Relaxed structures: C2/m TaSb2(001) on R-3m RbNdS2(0001)

8 cells of TaSb2(001) on 10 of RbNdS2(0001), with [1-10] along [5-1-40]; the film is strained by +2.4% and −1.0% in the plane and −0.6% along its normal. The learned potential PET-MAD placed the film on the substrate, for up to three pairs of terminations. DFT then relaxed up to 6 Å on each side of the interface, with the rest of the substrate held and the rest of the film rigid, and the same atoms of each slab alone.

The interface (30 Nd, 30 Rb, 60 S, 64 Sb and 32 Ta atoms), relaxed in r2SCAN+rVV10:
216
Lattice="-2.0979 -10.901 0 12.5874 -7.2673 0 0 0 51.84" pbc="T T F"
Rb 2.067 -10.918 6.502
Rb 10.459 -10.918 6.502
Rb -0.031 -7.284 6.502
Rb 8.361 -7.284 6.502
Rb 6.263 -3.65 6.502
S 10.503 -15.735 8.541
S 0.014 -12.101 8.541
S 4.167 -12.126 8.492
S 8.406 -12.101 8.541
S 2.069 -8.492 8.492
S 6.308 -8.468 8.541
S 10.461 -8.492 8.492
S -0.029 -4.859 8.492
S 8.363 -4.859 8.492
S 4.21 -4.834 8.541
Nd 8.402 -16.949 10.045
Nd 6.304 -13.315 10.045
Nd 4.206 -9.681 10.045
Nd 2.108 -6.048 10.045
Nd 0.011 -2.414 10.045
Nd 10.47 -13.331 10.119
Nd -0.02 -9.697 10.119
Nd 8.372 -9.697 10.119
Nd 6.274 -6.064 10.119
Nd 4.176 -2.43 10.119
S 4.213 -14.521 11.66
S 8.368 -14.546 11.658
S 2.115 -10.887 11.66
S 6.27 -10.912 11.658
S 10.507 -10.887 11.66
S 0.018 -7.253 11.66
S 4.172 -7.279 11.658
S 8.409 -7.253 11.66
S 12.564 -7.279 11.658
S 2.074 -3.645 11.658
Rb 10.49 -15.746 13.915
Rb 4.196 -12.112 13.915
Rb 8.392 -12.112 13.915
Rb 2.098 -8.479 13.915
Rb 6.294 -8.479 13.915
Rb 10.49 -8.479 13.915
Rb 0 -4.845 13.915
Rb 4.196 -4.845 13.915
Rb 8.392 -4.845 13.915
Rb 2.098 -1.211 13.915
S 6.294 -13.323 16.208
S 10.49 -13.323 16.208
S 0 -9.69 16.208
S 4.196 -9.69 16.208
S 8.392 -9.69 16.208
S 2.098 -6.056 16.208
S 6.294 -6.056 16.208
S 10.49 -6.056 16.208
S 0 -2.422 16.208
S 4.196 -2.422 16.208
Nd 8.392 -14.535 17.733
Nd 2.098 -10.901 17.733
Nd 6.294 -10.901 17.733
Nd 10.49 -10.901 17.733
Nd 0 -7.267 17.733
Nd 4.196 -7.267 17.733
Nd 8.392 -7.267 17.733
Nd 2.098 -3.634 17.733
Nd 6.294 -3.634 17.733
Nd 0 0 17.733
S 10.49 -15.746 19.259
S 4.196 -12.112 19.259
S 8.392 -12.112 19.259
S 2.098 -8.479 19.259
S 6.294 -8.479 19.259
S 10.49 -8.479 19.259
S 0 -4.845 19.259
S 4.196 -4.845 19.259
S 8.392 -4.845 19.259
S 2.098 -1.211 19.259
Rb 6.294 -13.323 21.552
Rb 10.49 -13.323 21.552
Rb 0 -9.69 21.552
Rb 4.196 -9.69 21.552
Rb 8.392 -9.69 21.552
Rb 2.098 -6.056 21.552
Rb 6.294 -6.056 21.552
Rb 10.49 -6.056 21.552
Rb 0 -2.422 21.552
Rb 4.196 -2.422 21.552
S 8.424 -14.508 23.843
S -2.084 -10.87 23.828
S 2.079 -10.902 23.799
S 6.334 -10.891 23.826
S 10.473 -10.911 23.836
S -0.022 -7.274 23.836
S 4.206 -7.269 23.831
S 8.379 -7.279 23.807
S 6.264 -3.658 23.802
S 2.101 -3.64 23.827
Nd 6.308 -15.735 25.315
Nd 4.212 -12.108 25.296
Nd 10.504 -8.46 25.34
Nd 10.471 -15.745 25.422
Nd 8.388 -12.107 25.447
Nd 2.106 -8.474 25.359
Nd 6.284 -8.493 25.4
Nd 4.151 -4.876 25.402
Nd 0.008 -4.843 25.378
Nd 2.084 -1.222 25.376
S 2.121 -13.32 26.826
S 6.259 -13.334 26.811
S 4.186 -9.719 26.817
S 10.458 -6.058 26.845
S 6.308 -6.041 26.841
S -0.005 -2.41 26.821
S 10.511 -13.287 26.928
S 0.027 -9.71 26.877
S 8.425 -9.65 26.904
S 2.047 -6.096 26.884
Rb 4.205 -14.522 28.86
Rb 2.212 -10.977 28.937
Rb 10.63 -10.672 29.047
Rb -0.194 -7.462 29.045
Rb 8.349 -7.174 28.967
Sb 6.29 -14.878 31.817
Sb -0.093 -11.169 31.802
Sb 7.272 -9.462 31.786
Sb 3.333 -8.887 31.808
Sb 10.722 -7.173 31.832
Sb 1.112 -5.615 31.832
Sb 4.315 -3.453 31.833
Sb 9.598 -12.711 31.868
Ta 7.607 -16.332 33.737
Ta 4.28 -14.359 33.7
Ta 1.291 -12.645 33.743
Ta 8.648 -10.888 33.72
Ta -2.008 -10.741 33.746
Ta 5.333 -8.918 33.713
Ta 2.349 -7.202 33.742
Ta -0.95 -5.284 33.718
Sb 10.22 -15.191 34.198
Sb 7.104 -13.32 34.198
Sb 3.931 -11.547 34.191
Sb 0.821 -9.673 34.185
Sb 11.264 -9.745 34.188
Sb 8.16 -7.889 34.159
Sb 4.981 -6.097 34.191
Sb 1.874 -4.195 34.246
Sb 6.632 -10.509 35.784
Sb 0.334 -6.861 35.8
Sb 7.676 -5.06 35.78
Sb 1.382 -1.404 35.814
Sb 9.79 -12.322 35.912
Sb 3.501 -8.678 35.91
Sb 10.836 -6.867 35.93
Sb 4.552 -3.229 35.903
Ta 8.285 -14.924 36.33
Ta 5.118 -13.122 36.338
Ta 2.001 -11.287 36.336
Ta -1.176 -9.475 36.347
Ta 9.333 -9.481 36.329
Ta 6.169 -7.67 36.335
Ta 3.048 -5.842 36.335
Ta -0.136 -4.032 36.345
Sb 10.313 -15.018 38.347
Sb 7.166 -13.201 38.347
Sb 4.02 -11.384 38.347
Sb 0.873 -9.568 38.347
Sb 11.362 -9.568 38.347
Sb 8.215 -7.751 38.347
Sb 5.068 -5.934 38.347
Sb 1.922 -4.117 38.347
Sb 7.519 -16.266 38.814
Sb 4.372 -14.449 38.814
Sb 1.225 -12.632 38.814
Sb -1.922 -10.815 38.814
Sb 8.568 -10.815 38.814
Sb 5.421 -8.998 38.814
Sb 2.274 -7.182 38.814
Sb -0.873 -5.365 38.814
Ta 9.546 -16.375 40.824
Ta 6.399 -14.558 40.824
Ta 3.253 -12.741 40.824
Ta 0.106 -10.924 40.824
Ta 10.595 -10.924 40.824
Ta 7.448 -9.107 40.824
Ta 4.302 -7.29 40.824
Ta 1.155 -5.474 40.824
Sb 9.116 -13.49 41.255
Sb 5.969 -11.673 41.255
Sb 2.823 -9.856 41.255
Sb -0.324 -8.039 41.255
Sb 10.165 -8.039 41.255
Sb 7.018 -6.223 41.255
Sb 3.871 -4.406 41.255
Sb 0.725 -2.589 41.255
Sb 7.57 -16.162 43.048
Sb 4.423 -14.345 43.048
Sb 1.276 -12.529 43.048
Sb -1.871 -10.712 43.048
Sb 8.619 -10.712 43.048
Sb 5.472 -8.895 43.048
Sb 2.325 -7.078 43.048
Sb -0.822 -5.261 43.048
Ta 10.319 -15.041 43.304
Ta 7.172 -13.224 43.304
Ta 4.025 -11.407 43.304
Ta 0.878 -9.591 43.304
Ta 11.368 -9.591 43.304
Ta 8.221 -7.774 43.304
Ta 5.074 -5.957 43.304
Ta 1.927 -4.14 43.304
Sb 8.524 -14.523 45.371
Sb 5.377 -12.707 45.371
Sb 2.23 -10.89 45.371
Sb -0.916 -9.073 45.371
Sb 9.573 -9.073 45.371
Sb 6.426 -7.256 45.371
Sb 3.279 -5.439 45.371
Sb 0.133 -3.622 45.371

The strained slab of C2/m TaSb2(001) alone (64 Sb and 32 Ta atoms), relaxed in r2SCAN+rVV10:
96
Lattice="-2.0979 -10.901 0 12.5874 -7.2673 0 0 0 26.88" pbc="T T F"
Sb 6.244 -14.866 6.649
Sb -0.05 -11.233 6.649
Sb 7.293 -9.415 6.649
Sb 1 -5.782 6.649
Sb 9.605 -12.627 6.693
Sb 3.312 -8.993 6.692
Sb 10.655 -7.175 6.692
Sb 4.361 -3.541 6.692
Ta 7.593 -16.318 8.588
Ta 4.286 -14.37 8.573
Ta 1.3 -12.685 8.588
Ta 8.642 -10.868 8.588
Ta -2.008 -10.736 8.572
Ta 5.335 -8.919 8.572
Ta 2.348 -7.234 8.588
Ta -0.959 -5.285 8.572
Sb 10.216 -15.196 9.04
Sb 7.107 -13.333 9.028
Sb 3.923 -11.562 9.04
Sb 0.813 -9.699 9.028
Sb 11.265 -9.746 9.039
Sb 8.156 -7.882 9.028
Sb 4.972 -6.112 9.039
Sb 1.862 -4.249 9.028
Sb 6.624 -10.513 10.644
Sb 0.33 -6.88 10.644
Sb 7.673 -5.063 10.644
Sb 1.379 -1.429 10.644
Sb 9.786 -12.329 10.763
Sb 3.493 -8.695 10.763
Sb 10.835 -6.878 10.763
Sb 4.541 -3.245 10.763
Ta 8.285 -14.941 11.178
Ta 5.113 -13.129 11.185
Ta 1.992 -11.307 11.178
Ta -1.181 -9.496 11.185
Ta 9.334 -9.49 11.178
Ta 6.162 -7.679 11.185
Ta 3.041 -5.857 11.178
Ta -0.132 -4.045 11.185
Sb 10.312 -15.029 13.192
Sb 7.165 -13.212 13.192
Sb 4.018 -11.395 13.192
Sb 0.871 -9.578 13.192
Sb 11.361 -9.578 13.192
Sb 8.214 -7.761 13.192
Sb 5.067 -5.944 13.192
Sb 1.92 -4.128 13.192
Sb 7.518 -16.276 13.66
Sb 4.371 -14.46 13.66
Sb 1.224 -12.643 13.66
Sb -1.923 -10.826 13.66
Sb 8.566 -10.826 13.66
Sb 5.42 -9.009 13.66
Sb 2.273 -7.192 13.66
Sb -0.874 -5.375 13.66
Ta 9.545 -16.385 15.67
Ta 6.398 -14.569 15.67
Ta 3.251 -12.752 15.67
Ta 0.104 -10.935 15.67
Ta 10.594 -10.935 15.67
Ta 7.447 -9.118 15.67
Ta 4.3 -7.301 15.67
Ta 1.153 -5.484 15.67
Sb 9.115 -13.5 16.101
Sb 5.968 -11.684 16.101
Sb 2.821 -9.867 16.101
Sb -0.326 -8.05 16.101
Sb 10.164 -8.05 16.101
Sb 7.017 -6.233 16.101
Sb 3.87 -4.416 16.101
Sb 0.723 -2.599 16.101
Sb 7.569 -16.173 17.894
Sb 4.422 -14.356 17.894
Sb 1.275 -12.539 17.894
Sb -1.872 -10.722 17.894
Sb 8.617 -10.722 17.894
Sb 5.471 -8.905 17.894
Sb 2.324 -7.089 17.894
Sb -0.823 -5.272 17.894
Ta 10.317 -15.052 18.149
Ta 7.171 -13.235 18.149
Ta 4.024 -11.418 18.149
Ta 0.877 -9.601 18.149
Ta 11.366 -9.601 18.149
Ta 8.22 -7.784 18.149
Ta 5.073 -5.967 18.149
Ta 1.926 -4.151 18.149
Sb 8.523 -14.534 20.216
Sb 5.376 -12.717 20.216
Sb 2.229 -10.9 20.216
Sb -0.918 -9.084 20.216
Sb 9.572 -9.084 20.216
Sb 6.425 -7.267 20.216
Sb 3.278 -5.45 20.216
Sb 0.131 -3.633 20.216

The interface (30 Nd, 30 Rb, 60 S, 64 Sb and 32 Ta atoms), relaxed in r2SCAN+rVV10:
216
Lattice="-2.0979 -10.901 0 12.5874 -7.2673 0 0 0 51.2" pbc="T T F"
Rb 2.067 -10.918 6.702
Rb 10.459 -10.918 6.702
Rb -0.031 -7.284 6.702
Rb 8.361 -7.284 6.702
Rb 6.263 -3.65 6.702
S 10.503 -15.735 8.741
S 0.014 -12.101 8.741
S 4.167 -12.126 8.692
S 8.406 -12.101 8.741
S 2.069 -8.492 8.692
S 6.308 -8.468 8.741
S 10.461 -8.492 8.692
S -0.029 -4.859 8.692
S 8.363 -4.859 8.692
S 4.21 -4.834 8.741
Nd 8.402 -16.949 10.246
Nd 6.304 -13.315 10.246
Nd 4.206 -9.681 10.246
Nd 2.108 -6.048 10.246
Nd 0.011 -2.414 10.246
Nd 10.47 -13.331 10.319
Nd -0.02 -9.697 10.319
Nd 8.372 -9.697 10.319
Nd 6.274 -6.064 10.319
Nd 4.176 -2.43 10.319
S 4.213 -14.521 11.86
S 8.368 -14.546 11.858
S 2.115 -10.887 11.86
S 6.27 -10.912 11.858
S 10.507 -10.887 11.86
S 0.018 -7.253 11.86
S 4.172 -7.279 11.858
S 8.409 -7.253 11.86
S 12.564 -7.279 11.858
S 2.074 -3.645 11.858
Rb 10.49 -15.746 14.115
Rb 4.196 -12.112 14.115
Rb 8.392 -12.112 14.115
Rb 2.098 -8.479 14.115
Rb 6.294 -8.479 14.115
Rb 10.49 -8.479 14.115
Rb 0 -4.845 14.115
Rb 4.196 -4.845 14.115
Rb 8.392 -4.845 14.115
Rb 2.098 -1.211 14.115
S 6.294 -13.323 16.408
S 10.49 -13.323 16.408
S 0 -9.69 16.408
S 4.196 -9.69 16.408
S 8.392 -9.69 16.408
S 2.098 -6.056 16.408
S 6.294 -6.056 16.408
S 10.49 -6.056 16.408
S 0 -2.422 16.408
S 4.196 -2.422 16.408
Nd 8.392 -14.535 17.934
Nd 2.098 -10.901 17.934
Nd 6.294 -10.901 17.934
Nd 10.49 -10.901 17.934
Nd 0 -7.267 17.934
Nd 4.196 -7.267 17.934
Nd 8.392 -7.267 17.934
Nd 2.098 -3.634 17.934
Nd 6.294 -3.634 17.934
Nd 0 0 17.934
S 10.49 -15.746 19.459
S 4.196 -12.112 19.459
S 8.392 -12.112 19.459
S 2.098 -8.479 19.459
S 6.294 -8.479 19.459
S 10.49 -8.479 19.459
S 0 -4.845 19.459
S 4.196 -4.845 19.459
S 8.392 -4.845 19.459
S 2.098 -1.211 19.459
Rb 6.294 -13.323 21.752
Rb 10.49 -13.323 21.752
Rb 0 -9.69 21.752
Rb 4.196 -9.69 21.752
Rb 8.392 -9.69 21.752
Rb 2.098 -6.056 21.752
Rb 6.294 -6.056 21.752
Rb 10.49 -6.056 21.752
Rb 0 -2.422 21.752
Rb 4.196 -2.422 21.752
S 8.418 -14.515 24.027
S -2.071 -10.895 24.035
S 2.067 -10.916 24.025
S 6.316 -10.892 24.03
S 10.467 -10.917 24.02
S -0.017 -7.274 24.014
S 4.21 -7.254 24.022
S 8.371 -7.276 24.007
S 2.107 -3.613 24.037
S 6.27 -3.638 24.003
Nd 6.304 -15.728 25.516
Nd 4.207 -12.105 25.532
Nd 2.108 -8.47 25.537
Nd 10.501 -8.474 25.532
Nd 0.009 -4.838 25.549
Nd 10.485 -15.756 25.609
Nd 8.37 -12.126 25.611
Nd 6.272 -8.481 25.596
Nd 4.171 -4.851 25.597
Nd 2.069 -1.222 25.633
S 6.259 -13.342 27.043
S 4.175 -9.699 27.022
S 2.076 -6.069 27.036
S 10.468 -6.058 27.003
S 2.125 -13.319 27.078
S 10.519 -13.329 27.086
S 0.032 -9.666 27.098
S 8.403 -9.663 27.068
S 6.31 -6.023 27.058
S -0.051 -2.444 27.057
Rb 2.167 -10.917 29.136
Rb 8.427 -7.16 29.085
Rb 4.191 -14.521 29.199
Rb 10.389 -10.966 29.154
Rb 0.09 -7.232 29.233
Sb 7.133 -13.574 32.293
Sb 5.237 -6.44 32.287
Sb 1.941 -4.499 32.294
Sb 10.558 -15.458 32.351
Sb 4.221 -11.744 32.371
Sb 0.901 -9.785 32.411
Sb 11.286 -9.676 32.401
Sb 8.645 -8.168 32.455
Sb 7.789 -16.328 33.017
Sb 1.504 -12.655 32.952
Sb 2.543 -7.236 32.968
Sb -0.64 -5.47 33.027
Sb 4.558 -14.644 33.074
Sb 8.742 -11.053 33.059
Sb -1.718 -10.965 33.09
Sb 5.658 -9.142 33.066
Ta 9.836 -16.416 34.997
Ta 6.661 -14.621 34.986
Ta 3.532 -12.782 34.971
Ta 10.85 -10.964 34.974
Ta 0.395 -10.944 34.982
Ta 7.747 -9.19 34.979
Ta 4.591 -7.348 34.984
Ta 1.427 -5.516 34.974
Sb 9.361 -13.579 35.504
Sb 6.219 -11.775 35.518
Sb 3.087 -9.931 35.514
Sb -0.068 -8.112 35.525
Sb 10.422 -8.12 35.548
Sb 7.279 -6.32 35.511
Sb 4.118 -4.493 35.496
Sb 0.976 -2.675 35.496
Sb 7.893 -16.13 37.143
Sb 4.745 -14.315 37.145
Sb 1.608 -12.498 37.128
Sb 5.805 -8.868 37.139
Sb 2.653 -7.042 37.137
Sb -0.494 -5.226 37.131
Sb -1.537 -10.679 37.151
Sb 8.947 -10.686 37.152
Ta 10.588 -15.101 37.684
Ta 7.442 -13.284 37.684
Ta 4.295 -11.467 37.684
Ta 1.148 -9.65 37.684
Ta 11.637 -9.65 37.684
Ta 8.491 -7.833 37.684
Ta 5.344 -6.017 37.684
Ta 2.197 -4.2 37.684
Sb 9.475 -13.385 39.671
Sb 6.328 -11.568 39.671
Sb 3.181 -9.752 39.671
Sb 0.034 -7.935 39.671
Sb 10.524 -7.935 39.671
Sb 7.377 -6.118 39.671
Sb 4.23 -4.301 39.671
Sb 1.083 -2.484 39.671
Sb 9.827 -16.45 40.139
Sb 6.68 -14.633 40.139
Sb 3.534 -12.816 40.139
Sb 0.387 -10.999 40.139
Sb 10.876 -10.999 40.139
Sb 7.729 -9.182 40.139
Sb 4.582 -7.366 40.139
Sb 1.436 -5.549 40.139
Ta 8.706 -14.743 42.161
Ta 5.559 -12.926 42.161
Ta 2.412 -11.109 42.161
Ta -0.735 -9.293 42.161
Ta 9.755 -9.293 42.161
Ta 6.608 -7.476 42.161
Ta 3.461 -5.659 42.161
Ta 0.314 -3.842 42.161
Sb 8.288 -11.832 42.598
Sb 5.141 -10.015 42.598
Sb 1.994 -8.198 42.598
Sb -1.153 -6.381 42.598
Sb 9.337 -6.382 42.598
Sb 6.19 -4.565 42.598
Sb 3.043 -2.748 42.598
Sb -0.104 -0.931 42.598
Sb 9.893 -16.321 44.523
Sb 6.746 -14.504 44.523
Ta 9.411 -13.517 44.507
Sb 3.6 -12.687 44.523
Ta 6.264 -11.701 44.507
Sb 0.453 -10.87 44.523
Sb 10.942 -10.87 44.523
Ta 3.117 -9.884 44.507
Sb 7.795 -9.053 44.523
Ta -0.03 -8.067 44.507
Ta 10.46 -8.067 44.507
Sb 4.649 -7.237 44.523
Ta 7.313 -6.25 44.507
Sb 1.502 -5.42 44.523
Ta 4.166 -4.433 44.507
Ta 1.019 -2.616 44.507

The strained slab of C2/m TaSb2(001) alone (64 Sb and 32 Ta atoms), relaxed in r2SCAN+rVV10:
96
Lattice="-2.0979 -10.901 0 12.5874 -7.2673 0 0 0 25.6" pbc="T T F"
Sb 10.412 -15.417 6.707
Sb 7.265 -13.6 6.707
Sb 4.118 -11.783 6.707
Sb 0.971 -9.966 6.707
Sb 11.461 -9.966 6.707
Sb 8.314 -8.15 6.707
Sb 5.167 -6.333 6.707
Sb 2.02 -4.516 6.707
Sb 7.75 -16.389 7.392
Sb 4.604 -14.572 7.392
Sb 1.457 -12.755 7.392
Sb -1.69 -10.938 7.392
Sb 8.799 -10.938 7.392
Sb 5.653 -9.121 7.392
Sb 2.506 -7.304 7.392
Sb -0.641 -5.487 7.392
Ta 9.828 -16.419 9.351
Ta 6.682 -14.603 9.351
Ta 3.535 -12.786 9.351
Ta 0.388 -10.969 9.351
Ta 10.877 -10.969 9.351
Ta 7.73 -9.152 9.351
Ta 4.584 -7.335 9.351
Ta 1.437 -5.518 9.351
Sb 9.372 -13.573 9.87
Sb 6.225 -11.756 9.87
Sb 3.078 -9.939 9.87
Sb -0.069 -8.122 9.87
Sb 10.421 -8.122 9.87
Sb 7.274 -6.305 9.87
Sb 4.127 -4.489 9.87
Sb 0.98 -2.672 9.87
Sb 7.903 -16.123 11.508
Sb 4.756 -14.306 11.508
Sb 1.609 -12.489 11.508
Sb -1.538 -10.673 11.508
Sb 8.952 -10.673 11.508
Sb 5.805 -8.856 11.508
Sb 2.658 -7.039 11.508
Sb -0.489 -5.222 11.508
Ta 10.592 -15.092 12.045
Ta 7.445 -13.275 12.045
Ta 4.298 -11.459 12.045
Ta 1.151 -9.642 12.045
Ta 11.64 -9.642 12.045
Ta 8.494 -7.825 12.045
Ta 5.347 -6.008 12.045
Ta 2.2 -4.191 12.045
Sb 9.478 -13.377 14.033
Sb 6.331 -11.56 14.033
Sb 3.184 -9.743 14.033
Sb 0.037 -7.926 14.033
Sb 10.527 -7.926 14.033
Sb 7.38 -6.109 14.033
Sb 4.233 -4.293 14.033
Sb 1.086 -2.476 14.033
Sb 9.83 -16.441 14.5
Sb 6.683 -14.624 14.5
Sb 3.537 -12.808 14.5
Sb 0.39 -10.991 14.5
Sb 10.879 -10.991 14.5
Sb 7.732 -9.174 14.5
Sb 4.586 -7.357 14.5
Sb 1.439 -5.54 14.5
Ta 8.709 -14.735 16.523
Ta 5.562 -12.918 16.523
Ta 2.415 -11.101 16.523
Ta -0.732 -9.284 16.523
Ta 9.758 -9.284 16.523
Ta 6.611 -7.467 16.523
Ta 3.464 -5.65 16.523
Ta 0.317 -3.834 16.523
Sb 8.291 -11.824 16.959
Sb 5.144 -10.007 16.959
Sb 1.997 -8.19 16.959
Sb -1.15 -6.373 16.959
Sb 9.34 -6.373 16.959
Sb 6.193 -4.556 16.959
Sb 3.046 -2.739 16.959
Sb -0.101 -0.922 16.959
Sb 9.896 -16.312 18.884
Sb 6.75 -14.496 18.884
Ta 9.414 -13.509 18.868
Sb 3.603 -12.679 18.884
Ta 6.267 -11.692 18.868
Sb 0.456 -10.862 18.884
Sb 10.945 -10.862 18.884
Ta 3.12 -9.875 18.868
Sb 7.798 -9.045 18.884
Ta -0.027 -8.059 18.868
Ta 10.463 -8.059 18.868
Sb 4.652 -7.228 18.884
Ta 7.316 -6.242 18.868
Sb 1.505 -5.411 18.884
Ta 4.169 -4.425 18.868
Ta 1.022 -2.608 18.868

The interface (30 Nd, 30 Rb, 60 S, 64 Sb and 32 Ta atoms), relaxed in r2SCAN+rVV10:
216
Lattice="-2.0979 -10.901 0 12.5874 -7.2673 0 0 0 51.2" pbc="T T F"
Rb 2.067 -10.918 6.542
Rb 10.459 -10.918 6.542
Rb -0.031 -7.284 6.542
Rb 8.361 -7.284 6.542
Rb 6.263 -3.65 6.542
S 4.167 -12.126 8.533
S 2.069 -8.492 8.533
S 10.461 -8.492 8.533
S -0.029 -4.859 8.533
S 8.363 -4.859 8.533
S 10.503 -15.735 8.581
S 0.014 -12.101 8.581
S 8.406 -12.101 8.581
S 6.308 -8.468 8.581
S 4.21 -4.834 8.581
Nd 8.402 -16.949 10.086
Nd 6.304 -13.315 10.086
Nd 4.206 -9.681 10.086
Nd 2.108 -6.048 10.086
Nd 0.011 -2.414 10.086
Nd 10.47 -13.331 10.159
Nd -0.02 -9.697 10.159
Nd 8.372 -9.697 10.159
Nd 6.274 -6.064 10.159
Nd 4.176 -2.43 10.159
S 4.213 -14.521 11.701
S 8.368 -14.546 11.699
S 2.115 -10.887 11.701
S 6.27 -10.912 11.699
S 10.507 -10.887 11.701
S 0.018 -7.253 11.701
S 4.172 -7.279 11.699
S 8.409 -7.253 11.701
S 12.564 -7.279 11.699
S 2.074 -3.645 11.699
Rb 10.49 -15.746 13.955
Rb 4.196 -12.112 13.955
Rb 8.392 -12.112 13.955
Rb 2.098 -8.479 13.955
Rb 6.294 -8.479 13.955
Rb 10.49 -8.479 13.955
Rb 0 -4.845 13.955
Rb 4.196 -4.845 13.955
Rb 8.392 -4.845 13.955
Rb 2.098 -1.211 13.955
S 6.294 -13.323 16.249
S 10.49 -13.323 16.249
S 0 -9.69 16.249
S 4.196 -9.69 16.249
S 8.392 -9.69 16.249
S 2.098 -6.056 16.249
S 6.294 -6.056 16.249
S 10.49 -6.056 16.249
S 0 -2.422 16.249
S 4.196 -2.422 16.249
Nd 8.392 -14.535 17.774
Nd 2.098 -10.901 17.774
Nd 6.294 -10.901 17.774
Nd 10.49 -10.901 17.774
Nd 0 -7.267 17.774
Nd 4.196 -7.267 17.774
Nd 8.392 -7.267 17.774
Nd 2.098 -3.634 17.774
Nd 6.294 -3.634 17.774
Nd 0 0 17.774
S 10.49 -15.746 19.3
S 4.196 -12.112 19.3
S 8.392 -12.112 19.3
S 2.098 -8.479 19.3
S 6.294 -8.479 19.3
S 10.49 -8.479 19.3
S 0 -4.845 19.3
S 4.196 -4.845 19.3
S 8.392 -4.845 19.3
S 2.098 -1.211 19.3
Rb 6.294 -13.323 21.593
Rb 10.49 -13.323 21.593
Rb 0 -9.69 21.593
Rb 4.196 -9.69 21.593
Rb 8.392 -9.69 21.593
Rb 2.098 -6.056 21.593
Rb 6.294 -6.056 21.593
Rb 10.49 -6.056 21.593
Rb 0 -2.422 21.593
Rb 4.196 -2.422 21.593
S 8.418 -14.518 23.884
S -2.076 -10.888 23.885
S 2.071 -10.912 23.867
S 6.321 -10.895 23.881
S 10.464 -10.916 23.872
S -0.019 -7.277 23.866
S 4.215 -7.256 23.869
S 8.375 -7.279 23.861
S 2.109 -3.614 23.877
S 6.277 -3.639 23.853
Nd 6.308 -15.731 25.369
Nd 4.211 -12.104 25.374
Nd 2.114 -8.468 25.373
Nd 6.278 -8.489 25.437
Nd 10.505 -8.473 25.381
Nd 0.013 -4.836 25.384
Nd 4.174 -4.85 25.427
Nd 10.479 -15.755 25.457
Nd 8.37 -12.129 25.464
Nd 2.072 -1.22 25.461
S 2.116 -13.305 26.922
S 6.256 -13.344 26.907
S 10.522 -13.32 26.945
S 4.18 -9.696 26.876
S 8.412 -9.673 26.941
S 2.09 -6.061 26.886
S 10.471 -6.06 26.878
S 6.306 -6.04 26.91
S -0.034 -2.441 26.905
S 0.034 -9.673 26.954
Rb 8.425 -7.195 28.918
Rb 2.182 -10.868 28.952
Rb 10.476 -10.937 28.977
Rb 0.099 -7.235 29
Rb 6.236 -3.655 28.963
Sb 11.167 -14.314 32.447
Sb 8.047 -12.48 32.392
Sb 4.901 -10.671 32.373
Sb 1.734 -8.865 32.408
Sb 12.241 -8.855 32.37
Sb 5.937 -5.243 32.441
Sb 2.808 -3.398 32.384
Ta 8.502 -15.259 32.507
Ta 5.4 -13.441 32.523
Ta 2.26 -11.649 32.528
Ta -0.916 -9.84 32.505
Ta 9.593 -9.822 32.534
Ta 6.429 -8.029 32.518
Sb 9.086 -7.041 32.476
Ta 3.261 -6.176 32.497
Ta 0.159 -4.356 32.512
Sb 9.626 -16.997 34.389
Sb 6.481 -15.183 34.412
Sb 3.343 -13.377 34.408
Sb 0.186 -11.555 34.394
Sb 10.687 -11.559 34.402
Sb 7.53 -9.739 34.409
Sb 4.373 -7.917 34.383
Sb 1.238 -6.102 34.401
Ta 9.194 -14.131 34.827
Ta 6.043 -12.311 34.838
Ta 2.891 -10.495 34.835
Ta -0.256 -8.677 34.822
Ta 10.234 -8.676 34.841
Ta 7.084 -6.861 34.831
Ta 3.948 -5.05 34.824
Ta 0.799 -3.231 34.834
Sb 11.218 -14.237 36.886
Sb 8.071 -12.42 36.886
Sb 4.924 -10.603 36.886
Sb 1.777 -8.786 36.886
Sb 12.267 -8.786 36.886
Sb 9.12 -6.97 36.886
Sb 5.973 -5.153 36.886
Sb 2.826 -3.336 36.886
Sb 8.424 -15.485 37.354
Sb 5.277 -13.668 37.354
Sb 2.13 -11.851 37.354
Sb -1.017 -10.034 37.354
Sb 9.473 -10.034 37.354
Sb 6.326 -8.217 37.354
Sb 3.179 -6.4 37.354
Sb 0.032 -4.584 37.354
Ta 10.454 -15.59 39.342
Ta 7.307 -13.773 39.342
Ta 4.16 -11.956 39.342
Ta 1.013 -10.139 39.342
Ta 11.503 -10.139 39.342
Ta 8.356 -8.322 39.342
Ta 5.209 -6.505 39.342
Ta 2.062 -4.689 39.342
Sb 10.003 -12.701 39.899
Sb 6.857 -10.884 39.899
Sb 3.71 -9.067 39.899
Sb 0.563 -7.25 39.899
Sb 11.052 -7.25 39.899
Sb 7.906 -5.433 39.899
Sb 4.759 -3.617 39.899
Sb 1.612 -1.8 39.899
Sb 8.527 -15.28 41.531
Sb 5.38 -13.463 41.531
Sb 2.233 -11.646 41.531
Sb -0.914 -9.829 41.531
Sb 9.576 -9.829 41.531
Sb 6.429 -8.012 41.531
Sb 3.282 -6.196 41.531
Sb 0.135 -4.379 41.531
Ta 11.228 -14.227 42.037
Ta 8.081 -12.41 42.037
Ta 4.934 -10.593 42.037
Ta 1.787 -8.776 42.037
Ta 12.277 -8.776 42.037
Ta 9.13 -6.96 42.037
Ta 5.983 -5.143 42.037
Ta 2.836 -3.326 42.037
Sb 10.145 -12.474 44.063
Sb 6.999 -10.658 44.063
Sb 3.852 -8.841 44.063
Sb 0.705 -7.024 44.063
Sb 11.194 -7.024 44.063
Sb 8.048 -5.207 44.063
Sb 4.901 -3.39 44.063
Sb 1.754 -1.573 44.063
Sb 10.612 -15.309 44.682
Sb 7.465 -13.492 44.682
Sb 4.318 -11.675 44.682
Sb 1.171 -9.858 44.682
Sb 11.661 -9.858 44.682
Sb 8.514 -8.042 44.682
Sb 5.367 -6.225 44.682
Sb 2.22 -4.408 44.682
